Relaxed structures from a DFT study of randomly placed interstitial C atoms in Ta (Im-3m); 6.0 per 100 lattice sites

They can include metastable forms, forms that only their symmetry keeps from distorting, and reference structures, such as a clean host or a free molecule. Many lattices were held, and may come from another functional. Learned potentials proposed many of the starting structures, and made any amorphous part.

A periodic cell (12 C and 200 Ta atoms), relaxed in PBEsol with the lattice free:
212
Lattice="-3.3098 -6.5767 -13.2093 3.3196 -13.1319 6.5912 -14.9635 -1.6361 4.9668" pbc="T T T"
Ta -3.34 -6.611 -13.105
Ta -5.056 -8.285 -11.549
Ta -6.608 -9.881 -9.899
Ta -3.265 -9.942 -9.86
Ta -6.728 -6.567 -9.897
Ta -3.702 -6.618 -9.882
Ta -8.303 -11.501 -8.348
Ta -11.592 -8.622 -8.309
Ta -8.289 -8.23 -8.297
C -11.601 -6.576 -8.305
Ta -1.595 -14.896 -8.203
Ta -14.904 -8.264 -8.216
Ta -5.071 -8.239 -8.2
Ta -5.025 -4.891 -8.205
Ta -4.932 -11.623 -8.125
Ta -1.633 -11.331 -7.768
Ta -6.673 -16.47 -6.652
Ta -10.022 -13.192 -6.679
Ta -7.028 -13.233 -6.671
Ta -9.874 -9.931 -6.669
Ta -13.159 -6.546 -6.737
Ta -10.031 -6.543 -6.729
Ta -3.309 -16.457 -6.572
C -4.977 -13.288 -6.649
Ta -13.372 -13.214 -6.626
Ta -13.272 -10 -6.634
Ta -6.722 -6.452 -6.646
Ta -3.299 -6.518 -6.641
Ta -2.936 -13.273 -6.483
Ta -6.578 -9.869 -6.547
Ta -16.617 -9.834 -6.504
Ta -3.448 -9.759 -6.418
Ta -11.62 -8.197 -5.067
Ta -8.329 -18.069 -5.008
Ta -5.015 -18.064 -4.978
Ta -11.685 -14.797 -4.954
Ta -8.436 -14.839 -4.981
Ta -5.006 -14.811 -4.995
Ta -5.009 -11.892 -4.993
Ta -11.67 -11.567 -5.03
Ta -8.311 -11.525 -5.014
Ta -14.557 -8.264 -4.962
Ta -8.246 -8.12 -5.032
Ta -1.614 -4.898 -4.981
Ta -1.745 -18.058 -4.949
Ta -15 -11.551 -4.896
C -5.037 -9.841 -4.9
C -16.608 -8.269 -4.933
Ta -1.674 -8.156 -4.929
Ta -5.03 -7.784 -4.945
Ta -8.333 -4.893 -4.939
Ta -4.946 -4.853 -4.935
Ta -1.561 -14.877 -4.826
C -16.63 -13.097 -4.848
Ta -1.634 -11.47 -4.782
Ta -15.065 -14.64 -4.585
Ta -9.962 -9.839 -3.735
Ta -10.063 -16.364 -3.377
Ta -6.68 -16.409 -3.432
Ta -10.044 -13.112 -3.365
Ta -6.626 -9.822 -3.391
Ta -16.568 -6.677 -3.382
Ta -9.947 -6.547 -3.368
Ta -6.643 -3.174 -3.398
Ta -9.877 -19.731 -3.258
Ta -6.72 -19.708 -3.278
Ta 0.047 -16.511 -3.324
Ta -6.798 -13.133 -3.337
Ta 0.081 -13.133 -3.32
Ta -13.216 -9.883 -3.285
Ta -16.61 -9.784 -3.322
Ta -3.461 -9.838 -3.329
Ta -0.01 -9.827 -3.293
Ta -13.218 -6.534 -3.313
Ta -3.282 -6.485 -3.27
Ta -13.272 -16.448 -3.237
Ta -3.343 -16.368 -3.167
Ta -3.296 -13.242 -3.151
Ta -13.258 -13.095 -3.209
Ta -6.697 -6.443 -3.249
Ta -3.245 -3.299 -3.24
Ta -11.61 -18.078 -1.667
Ta -5.049 -18.029 -1.669
Ta -8.334 -17.663 -1.712
Ta -11.663 -14.745 -1.653
Ta -8.407 -14.68 -1.693
Ta -5.119 -11.535 -1.725
Ta -11.561 -11.4 -1.679
Ta -8.433 -11.391 -1.685
C -9.98 -9.812 -1.703
Ta -11.558 -8.258 -1.689
Ta -14.914 -8.188 -1.665
Ta -8.422 -8.243 -1.669
Ta -5.042 -8.124 -1.689
Ta -14.885 -4.933 -1.662
Ta -11.629 -4.929 -1.675
Ta -8.314 -4.913 -1.662
Ta -14.917 -18.106 -1.584
Ta -5.397 -14.757 -1.647
C -3.335 -14.784 -1.59
Ta -1.27 -14.775 -1.608
Ta -1.614 -11.441 -1.578
Ta -1.665 -8.29 -1.579
Ta -4.977 -4.885 -1.642
Ta -1.653 -4.944 -1.642
Ta -14.885 -14.812 -1.511
Ta -14.877 -11.401 -1.517
Ta -1.693 -1.671 -1.54
Ta -3.679 -9.932 -0.07
Ta -0.011 -6.615 -0.057
Ta -10.038 -6.499 -0.07
Ta -13.25 -16.48 0.001
Ta 0.149 -16.488 -0.009
Ta -10.037 -16.361 -0.008
Ta -6.73 -16.417 0.041
Ta -3.339 -16.279 0.016
Ta -3.346 -13.222 0.002
Ta -13.279 -13.118 0.021
Ta -10.012 -13.096 -0.012
Ta 0.183 -13.067 -0.011
Ta -6.783 -13.015 -0.004
C -1.631 -9.865 -0.015
Ta 0.422 -9.855 -0.011
Ta -13.322 -9.823 -0.015
Ta -13.323 -6.505 -0.035
Ta -3.267 -6.527 -0.043
Ta -9.99 -3.255 -0.022
Ta -6.633 -3.29 -0.032
Ta -3.319 -3.298 0.027
Ta -0.038 -3.3 0.001
Ta -13.257 -19.828 0.088
Ta -6.688 -9.736 0.087
Ta -6.658 -6.615 0.054
Ta -10.058 -9.885 0.326
Ta -11.59 -18.109 1.604
Ta -8.31 -18.036 1.617
Ta -11.606 -14.79 1.604
C -3.301 -14.744 1.609
Ta -1.227 -14.748 1.637
Ta -1.578 -11.43 1.568
Ta -1.604 -8.327 1.574
Ta -15.011 -8.18 1.597
C -6.645 -8.196 1.642
Ta -11.749 -8.123 1.592
Ta -11.671 -4.873 1.604
Ta -8.321 -4.914 1.581
Ta -4.94 -4.938 1.639
Ta -8.28 -1.668 1.611
Ta -5.009 -1.656 1.635
Ta -8.355 -14.74 1.652
Ta -5.372 -14.733 1.653
Ta 1.819 -14.707 1.681
Ta -11.683 -11.543 1.659
Ta -8.305 -11.497 1.706
Ta -5.049 -11.514 1.702
Ta -4.602 -8.172 1.687
Ta -8.685 -8.107 1.7
Ta -1.601 -4.96 1.678
Ta -14.959 -4.901 1.69
Ta -13.245 -16.508 3.239
Ta -9.914 -16.47 3.236
Ta -3.302 -13.194 3.184
Ta -13.246 -13.138 3.21
Ta -13.333 -9.845 3.176
Ta -6.653 -9.761 3.245
Ta -6.655 -6.625 3.204
Ta -13.384 -6.509 3.229
Ta -6.587 -3.363 3.224
Ta -10.008 -3.316 3.224
Ta -6.692 -16.444 3.336
Ta -9.912 -13.11 3.282
Ta -3.266 -9.957 3.314
Ta -9.975 -9.945 3.315
Ta 0.042 -9.857 3.304
Ta -3.216 -6.539 3.346
Ta -10.02 -6.426 3.271
Ta -6.704 -13.065 3.367
Ta 0.068 -13.091 3.37
Ta 0.118 -6.505 3.372
Ta -13.262 -3.311 3.417
Ta -11.614 -8.236 4.525
Ta -11.571 -14.792 4.6
Ta -4.988 -14.751 4.939
Ta -1.661 -14.773 4.936
Ta -11.588 -11.505 4.948
Ta -1.662 -11.499 4.922
Ta -5.033 -8.294 4.87
Ta -8.35 -8.207 4.92
Ta -8.303 -4.978 4.909
Ta -11.635 -4.899 4.897
Ta -8.312 -14.758 4.963
Ta -8.301 -11.495 5.006
Ta -4.99 -11.516 4.96
Ta -1.625 -8.21 4.998
Ta 1.617 -11.461 5.05
Ta -13.192 -6.671 6.322
Ta -10.015 -16.333 6.607
Ta -6.673 -13.141 6.624
Ta -3.33 -13.135 6.572
Ta -0.074 -13.14 6.628
Ta -6.713 -9.881 6.576
Ta -10.054 -9.786 6.624
C -11.611 -8.219 6.582
C -11.573 -14.773 6.653
Ta -13.127 -13.204 6.692
Ta -10.013 -13.194 6.655
Ta -13.179 -9.771 6.655
Ta -8.33 -14.758 8.288
Ta -8.321 -11.499 8.266
Ta -11.6 -11.485 8.354
Ta -11.598 -14.762 8.703
Ta -9.899 -13.102 10.024

A periodic cell (12 C and 200 Ta atoms), relaxed in PBEsol with the lattice free:
212
Lattice="-0.0119 -6.6125 -13.2991 -13.1115 -6.6328 3.3228 -6.5393 13.2277 -6.6567" pbc="T T T"
Ta -8.206 4.904 -17.875
Ta -16.425 -0.051 -16.58
Ta -6.547 -0.098 -16.552
Ta -13.142 0.011 -16.633
Ta -6.533 3.232 -16.553
Ta -13.124 3.296 -16.602
Ta -6.522 6.641 -16.563
Ta -9.891 3.236 -16.546
C -6.539 -1.657 -14.979
Ta -14.794 -1.608 -14.958
Ta -8.588 -1.635 -14.993
Ta -4.481 -1.649 -14.962
Ta -11.556 -1.539 -15.001
Ta -4.942 1.599 -15.006
Ta -14.788 1.662 -14.959
Ta -11.518 1.672 -14.953
Ta -4.984 5.019 -14.994
Ta -18.057 -1.683 -14.923
Ta -18.044 1.636 -14.935
Ta -8.222 1.642 -14.948
Ta -11.503 4.922 -14.947
Ta -8.198 4.928 -14.894
Ta -12.975 -6.288 -13.414
Ta -6.52 -3.22 -13.398
Ta -6.545 -0.077 -13.42
Ta -16.438 -3.293 -13.313
Ta -13.143 -3.188 -13.292
Ta -16.412 0.023 -13.317
Ta -13.166 0.064 -13.314
Ta -9.893 0.092 -13.294
Ta -3.198 0.065 -13.286
Ta -16.409 3.311 -13.303
Ta -13.146 3.31 -13.299
Ta -9.836 3.318 -13.261
Ta -6.601 3.293 -13.254
Ta -9.859 6.528 -13.274
Ta -6.565 6.628 -13.286
Ta -6.559 -6.629 -13.247
Ta -3.189 -3.37 -13.233
Ta -9.815 -3.254 -13.23
Ta -14.618 -8.263 -11.674
Ta -11.526 -8.302 -11.66
Ta -8.156 -4.989 -11.669
Ta -11.38 -4.936 -11.669
Ta -4.855 -1.685 -11.71
Ta -8.171 -1.62 -11.746
Ta -11.434 -1.53 -11.701
Ta -14.762 1.672 -11.657
Ta -8.195 1.69 -11.653
Ta -14.772 4.969 -11.69
Ta -8.216 -8.304 -11.599
Ta -4.923 -8.301 -11.586
Ta -4.902 -4.99 -11.649
Ta -1.635 -5.015 -11.597
Ta -14.746 -4.835 -11.596
Ta -14.777 -1.678 -11.639
Ta -4.935 1.64 -11.626
Ta -18.033 1.679 -11.644
Ta -11.486 1.716 -11.63
Ta -11.495 4.931 -11.616
Ta -8.199 4.967 -11.601
Ta -4.957 5.083 -11.608
Ta -8.183 8.188 -11.615
Ta -6.548 -0.013 -10.165
Ta -9.815 -3.358 -10.083
Ta -6.505 -3.374 -10.127
C -14.753 -3.304 -10.089
Ta -3.233 -0.097 -10.129
Ta -9.848 0.106 -10.062
Ta -6.529 9.864 -10.066
Ta -6.579 -6.658 -10.017
Ta -13.065 -6.573 -10.004
Ta -9.821 -6.644 -10.013
Ta -3.26 -3.377 -9.997
Ta -16.799 -3.289 -10.011
Ta -12.708 -3.252 -10.027
Ta -16.43 0.063 -10.03
Ta -13.056 0.076 -10.027
Ta -16.392 3.34 -10.011
Ta -13.127 3.329 -9.97
Ta -13.198 6.635 -9.967
Ta -9.86 6.567 -9.954
Ta -6.587 6.699 -10.001
Ta -13.103 -10.009 -9.944
Ta -9.856 -9.951 -9.928
Ta -3.333 -6.621 -9.907
Ta -9.809 3.335 -9.94
Ta -6.447 3.376 -9.905
Ta -8.226 -1.699 -8.79
Ta -14.745 -1.657 -8.696
Ta -14.719 -4.833 -8.46
Ta -4.893 1.34 -8.485
Ta -4.987 -5.055 -8.391
Ta -8.206 -4.99 -8.406
Ta -18.02 1.687 -8.361
Ta -14.716 1.667 -8.354
Ta -8.187 1.693 -8.397
Ta -18.024 4.895 -8.371
Ta -14.703 -8.289 -8.348
Ta -11.488 -8.285 -8.341
Ta -8.243 -8.289 -8.328
Ta -11.435 -4.998 -8.334
Ta -1.611 -5.037 -8.332
Ta -4.826 -1.734 -8.345
Ta -1.724 -1.692 -8.262
Ta -11.416 -1.549 -8.317
Ta -11.45 1.69 -8.309
C -4.858 3.382 -8.322
Ta -14.742 4.931 -8.305
Ta -11.447 4.924 -8.304
Ta -8.168 4.993 -8.28
Ta -4.89 5.425 -8.258
Ta -11.475 8.208 -8.289
Ta -8.21 8.259 -8.332
Ta -6.691 -0.15 -6.96
Ta -6.623 -3.271 -6.757
Ta -13.128 -9.934 -6.656
Ta -13.08 -6.654 -6.735
Ta -6.581 -6.681 -6.726
Ta -9.909 -6.65 -6.723
Ta -3.337 -3.762 -6.665
Ta -0.017 -3.311 -6.687
Ta -9.812 -3.2 -6.719
Ta -13.125 -3.133 -6.699
C -8.226 -1.687 -6.735
C -3.357 -1.724 -6.684
C -14.721 -1.566 -6.65
Ta -16.254 0.041 -6.677
Ta -9.767 -0.044 -6.654
Ta -3.231 0.308 -6.663
Ta -3.291 3.237 -6.725
Ta -16.361 3.268 -6.683
Ta -13.083 3.274 -6.668
Ta -9.784 3.282 -6.671
Ta -6.431 3.295 -6.739
Ta -9.813 6.607 -6.654
Ta -16.392 -3.083 -6.593
Ta -13.109 -0.017 -6.608
Ta -16.409 6.472 -6.584
Ta -13.041 6.527 -6.606
Ta -6.587 6.695 -6.556
Ta -9.762 9.947 -6.644
Ta -6.635 9.963 -6.635
C -8.197 11.52 -6.629
Ta -6.623 13.07 -6.607
Ta -8.232 -4.974 -5.356
Ta -14.734 -4.941 -5.431
Ta -11.482 -4.981 -5.051
Ta -1.777 -1.739 -5.105
Ta -4.954 -1.636 -5.084
Ta -11.519 -8.279 -5.02
Ta -5.018 -5.068 -4.965
Ta -8.099 1.565 -4.988
Ta -18.017 1.702 -4.973
Ta -14.715 1.678 -4.966
Ta -11.421 1.68 -4.996
Ta -18.027 4.86 -5.002
Ta -14.743 4.923 -4.995
Ta -8.17 4.949 -5.012
Ta -11.462 4.958 -5.046
Ta -4.843 4.979 -4.966
Ta -11.465 8.243 -4.984
Ta -8.187 8.264 -4.953
Ta -4.906 8.281 -4.96
Ta -11.432 -1.656 -4.925
C -6.525 -0.023 -4.914
Ta -5.017 1.578 -4.943
Ta -14.728 8.218 -4.912
Ta -8.071 -1.582 -4.69
Ta -1.696 1.568 -4.661
Ta -14.709 -1.599 -4.596
Ta -9.788 3.334 -3.498
Ta -13.196 -6.596 -3.382
C -14.7 -4.919 -3.381
Ta -3.397 -3.416 -3.387
Ta -13.16 3.392 -3.408
Ta -9.873 6.67 -3.397
Ta -9.799 -6.589 -3.348
C -8.215 -5.016 -3.302
Ta -13.134 -3.457 -3.319
Ta -9.786 -3.455 -3.303
Ta -3.403 -0.074 -3.309
Ta -16.396 3.303 -3.315
Ta -3.242 3.273 -3.299
Ta -6.63 -3.459 -3.237
Ta -9.892 0.007 -3.202
Ta -16.334 0.117 -3.202
Ta -12.981 0.07 -3.215
Ta -6.527 3.391 -3.242
Ta -6.539 0.001 -2.856
Ta -1.688 -1.746 -2.037
Ta -14.763 1.754 -1.664
Ta -11.408 2.133 -1.727
Ta -11.444 -5.098 -1.647
Ta -4.898 -1.757 -1.594
C -11.414 0.072 -1.64
Ta -1.683 1.502 -1.579
Ta -8.226 1.727 -1.611
Ta -4.851 1.693 -1.586
Ta -11.555 -1.979 -1.501
Ta -8.238 -1.768 -1.538
Ta -14.646 -1.721 -1.533
Ta -8.204 -5.039 -1.248
Ta -13.059 -6.763 -0.015
C -13.088 -1.717 0.047
Ta -16.293 0.041 -0.036
Ta -9.87 0.01 -0.04
Ta -9.846 -3.394 0.148
Ta -6.501 -3.33 0.104
Ta -3.209 -0.138 0.05
Ta -13.071 -3.771 0.171
Ta -11.414 -5.129 1.784

A periodic cell (12 C and 200 Ta atoms), relaxed in PBEsol with the lattice free:
212
Lattice="0.0111 -6.6455 13.2695 -0.0049 -13.253 -6.6156 16.4184 -0.0007 0.0135" pbc="T T T"
Ta 13.095 -13.281 -6.506
Ta 0.008 -13.227 -6.537
Ta 3.395 -13.212 -6.485
Ta 1.668 -11.61 -4.913
Ta 4.93 -11.58 -4.91
Ta 8.172 -11.619 -4.871
Ta 11.477 -11.65 -4.859
Ta 14.782 -11.638 -4.887
Ta 16.348 -13.2 -3.256
Ta -0.001 -9.961 -3.317
Ta 3.266 -9.974 -3.284
Ta 9.91 -9.878 -3.312
Ta 13.148 -9.948 -3.273
Ta 6.522 -9.847 -3.287
Ta 6.561 -6.678 -3.321
Ta 3.323 -13.308 -3.172
Ta 13.082 -13.242 -3.248
Ta 9.828 -13.22 -3.104
Ta 6.665 -13.135 -3.144
Ta 1.68 -5.006 -1.783
Ta 14.728 -4.996 -1.822
Ta 11.531 -4.939 -1.76
Ta 1.599 -8.313 -1.719
Ta 4.869 -8.274 -1.658
Ta 14.772 -8.282 -1.707
Ta 8.261 -8.222 -1.655
Ta 11.546 -8.245 -1.689
Ta 8.268 -5.035 -1.697
C 3.298 -14.877 -1.582
Ta 5.327 -14.913 -1.586
Ta 11.526 -14.915 -1.551
Ta 1.607 -11.606 -1.617
Ta 4.949 -11.555 -1.599
Ta 11.508 -11.576 -1.577
Ta 14.739 -11.592 -1.59
Ta 8.244 -11.172 -1.578
Ta 4.863 -5.042 -1.65
Ta 8.251 -15.283 -1.546
Ta 14.676 -14.853 -1.513
Ta 1.259 -14.801 -1.499
C 8.252 -13.222 -1.544
Ta 16.392 -3.334 -0.395
Ta 3.152 -6.638 -0.114
Ta 10.008 -6.578 -0.114
Ta 13.168 -6.598 -0.089
Ta 16.38 -6.619 -0.126
Ta 13.13 -3.278 -0.059
Ta 9.822 -3.214 -0.061
Ta 3.282 -16.45 -0.007
Ta 3.318 -13.303 -0.007
Ta 6.708 -13.146 0.047
Ta 3.211 -10.012 -0.029
Ta 16.383 -9.975 0.006
Ta 13.154 -9.945 0.024
Ta 3.309 -3.314 -0.003
C 8.171 -1.728 0.019
Ta 9.921 -16.608 0.132
Ta 13.143 -16.556 0.107
Ta 13.079 -13.267 0.133
Ta 9.811 -13.249 0.053
Ta 9.996 -9.9 0.056
Ta 6.522 -9.769 0.129
Ta 6.557 -6.616 0.107
Ta 6.64 -3.384 0.094
Ta 6.609 -0.129 0.052
Ta 9.724 -0.129 0.099
Ta 16.372 -16.601 0.175
Ta 16.318 -13.195 0.159
Ta 14.822 -4.829 1.538
Ta 1.586 -8.357 1.576
Ta 14.741 -8.312 1.566
Ta 8.611 -8.224 1.638
Ta 11.587 -8.204 1.637
C 6.55 -5.026 1.627
Ta 8.608 -4.959 1.616
Ta 11.611 -4.896 1.593
Ta 1.537 -4.832 1.567
C 16.399 -3.247 1.637
Ta 1.625 -14.895 1.742
Ta 4.951 -14.884 1.704
Ta 8.224 -14.926 1.713
Ta 1.611 -11.631 1.695
Ta 4.923 -11.567 1.707
Ta 14.735 -11.619 1.73
Ta 8.259 -11.539 1.725
Ta 4.506 -8.272 1.654
C 6.556 -8.213 1.681
Ta 4.499 -4.985 1.667
Ta 1.549 -1.696 1.702
Ta 4.934 -1.68 1.73
Ta 14.818 -1.701 1.679
Ta 11.511 -1.642 1.705
Ta 11.494 -15.017 1.759
Ta 14.766 -14.958 1.772
Ta 11.527 -11.62 1.753
Ta 8.203 -1.71 2.067
Ta 16.403 -6.601 2.914
Ta 6.55 -6.633 3.197
Ta 13.245 -6.5 3.204
Ta 6.529 -3.542 3.249
Ta 9.749 -16.709 3.332
Ta 3.292 -16.555 3.348
Ta 6.601 -13.254 3.31
Ta 3.281 -13.246 3.323
Ta 3.223 -10.007 3.344
Ta 16.36 -9.969 3.299
Ta 6.601 -9.804 3.252
Ta 9.907 -6.495 3.286
Ta 13.169 -3.251 3.319
Ta 13.213 -16.712 3.385
Ta 0.045 -16.59 3.405
Ta 6.537 -16.551 3.364
Ta 9.91 -13.38 3.404
Ta 13.08 -13.401 3.434
Ta 16.39 -13.273 3.382
Ta 9.958 -9.89 3.406
Ta 13.093 -9.883 3.37
Ta 3.152 -6.611 3.354
Ta 10.008 -3.309 3.364
Ta 3.23 -3.174 3.476
Ta 16.36 -3.327 3.676
Ta 4.964 -11.63 4.93
Ta 1.548 -8.222 4.93
Ta 14.879 -8.198 4.893
Ta 11.477 -7.72 4.911
C 0.014 -6.616 4.946
Ta 8.177 -14.992 5.013
Ta 14.809 -15.019 5.045
Ta 1.657 -14.938 4.987
Ta 4.928 -14.9 4.987
C 11.491 -13.63 5.009
Ta 11.494 -11.65 4.996
Ta 1.61 -11.62 4.955
Ta 8.257 -11.614 4.961
Ta 14.719 -11.614 4.996
C 11.538 -9.677 4.979
Ta 4.886 -8.294 4.95
Ta 8.231 -8.214 4.986
Ta 4.874 -4.97 4.986
Ta 8.239 -4.988 5.003
Ta 14.871 -5.003 4.981
Ta 11.548 -4.841 4.952
Ta 11.407 -18.36 5.131
Ta 8.173 -18.289 5.07
Ta 14.88 -18.259 5.122
Ta 1.712 -18.249 5.052
Ta 4.88 -18.207 5.065
Ta 11.469 -15.595 5.058
Ta 1.582 -5.036 5.056
Ta 13.256 -6.509 6.363
Ta 3.341 -10.041 6.496
Ta 6.594 -9.976 6.549
Ta 9.909 -9.857 6.547
Ta 9.898 -13.394 6.587
Ta 13.079 -13.387 6.603
Ta 3.281 -13.296 6.612
Ta 6.606 -13.284 6.596
Ta 16.394 -13.281 6.634
Ta 16.34 -9.989 6.595
Ta 13.075 -9.843 6.562
Ta 3.318 -6.554 6.582
Ta 6.539 -6.63 6.58
Ta 0.051 -16.599 6.681
Ta 3.301 -16.585 6.688
Ta 6.543 -16.601 6.669
Ta 9.812 -6.531 6.683
Ta 6.57 -3.41 6.719
Ta 9.744 -16.764 6.781
Ta 13.219 -16.742 6.788
Ta 16.399 -6.589 7.003
Ta 1.742 -8.355 7.879
Ta 4.898 -11.712 8.179
Ta 8.271 -11.683 8.173
Ta 1.639 -11.63 8.206
Ta 11.505 -11.599 8.224
Ta 4.875 -4.909 8.248
Ta 11.51 -15.013 8.312
Ta 1.644 -14.931 8.3
Ta 4.925 -14.946 8.3
Ta 8.198 -14.945 8.296
Ta 14.802 -14.947 8.311
Ta 14.76 -11.594 8.25
Ta 4.981 -8.321 8.251
Ta 8.115 -8.308 8.283
Ta 11.547 -8.181 8.289
Ta 11.575 -5.058 8.348
Ta 8.221 -4.963 8.279
Ta 14.681 -8.247 8.363
C 13.14 -6.644 8.388
Ta 1.7 -4.927 8.383
Ta 14.713 -5.041 8.459
Ta 9.862 -10.019 9.839
C 6.472 -8.338 9.817
Ta 3.275 -13.287 9.908
Ta 9.888 -13.276 9.878
Ta 13.148 -13.275 9.875
Ta 16.418 -13.269 9.883
Ta 6.529 -10.392 9.863
Ta 0.133 -9.87 9.875
Ta 3.258 -9.922 9.895
Ta 13.141 -9.948 9.904
C 1.719 -8.314 9.916
Ta 3.265 -6.698 9.929
Ta 9.843 -6.64 9.946
Ta 6.5 -6.282 9.928
Ta 0.15 -6.752 10.017
Ta 13.141 -6.667 10.413
Ta 8.104 -8.358 11.233
Ta 5.016 -8.329 11.516
Ta 11.417 -8.359 11.635
Ta 14.796 -8.297 11.647
Ta 1.786 -8.243 11.958
